Relaxed structures: BN on MoO3

In the stack, the two sheets are strained by up to about 3% to share a cell.

The stack (B15Mo12N15O36), relaxed in r2SCAN+rVV10:
78
Lattice="7.6218 0 0 -3.8109 10.9169 0 0 0 23.2292" pbc="T T F"
O 0.136 0.91 6.972
O 3.946 0.909 6.973
O 0.137 4.55 6.972
O 3.948 4.549 6.972
O 0.137 8.188 6.973
O 3.948 8.187 6.972
Mo 0.247 0.91 8.639
Mo 4.058 0.91 8.64
Mo 0.249 4.549 8.639
Mo 4.06 4.549 8.639
Mo 0.247 8.188 8.64
Mo 4.058 8.188 8.639
O 1.99 0.91 8.911
O 5.8 0.91 8.91
O 1.992 4.549 8.909
O 5.803 4.549 8.909
O -1.821 8.188 8.911
O 1.99 8.188 8.91
O -0.013 2.73 9.196
O 3.798 2.73 9.198
O -0.015 6.369 9.199
O 3.796 6.368 9.2
O -0.015 10.007 9.2
O 3.796 10.007 9.198
O -0.006 0.91 11.069
O 3.804 0.91 11.071
O -0.007 4.549 11.073
O 3.804 4.549 11.074
O -0.005 8.188 11.076
O 3.806 8.188 11.075
O 1.82 2.73 11.384
O 5.631 2.729 11.377
O -1.992 6.369 11.383
O 1.819 6.368 11.382
O -1.99 10.007 11.383
O 1.821 10.007 11.375
Mo -0.23 2.729 11.641
Mo 3.583 2.729 11.642
Mo -0.23 6.368 11.644
Mo 3.581 6.369 11.644
Mo -0.227 10.008 11.643
Mo 3.582 10.009 11.641
O -0.143 2.722 13.314
O 3.683 2.726 13.315
O -0.135 6.365 13.317
O 3.674 6.37 13.317
O -0.125 10.013 13.315
O 3.668 10.017 13.314
B 0.31 0.169 16.225
B 2.851 0.169 16.222
B 5.391 0.17 16.217
N 1.58 0.896 16.217
N 4.121 0.897 16.22
N 6.662 0.897 16.219
B 1.58 2.355 16.234
B 4.12 2.354 16.221
B 6.663 2.354 16.226
N 2.85 3.08 16.245
N 5.392 3.08 16.224
B 0.31 4.537 16.231
B 2.851 4.537 16.23
B 5.391 4.536 16.227
N -0.961 5.263 16.229
N 1.581 5.263 16.22
N 4.121 5.262 16.233
B -0.959 6.72 16.219
B 1.58 6.721 16.22
B 4.121 6.72 16.218
N -2.23 7.446 16.219
N 0.31 7.448 16.232
N 2.851 7.447 16.228
B -2.231 8.904 16.238
B 0.31 8.905 16.228
B 2.852 8.904 16.232
N -0.961 9.63 16.245
N 1.581 9.63 16.225
N 0.311 3.081 16.256
N 4.122 9.629 16.256
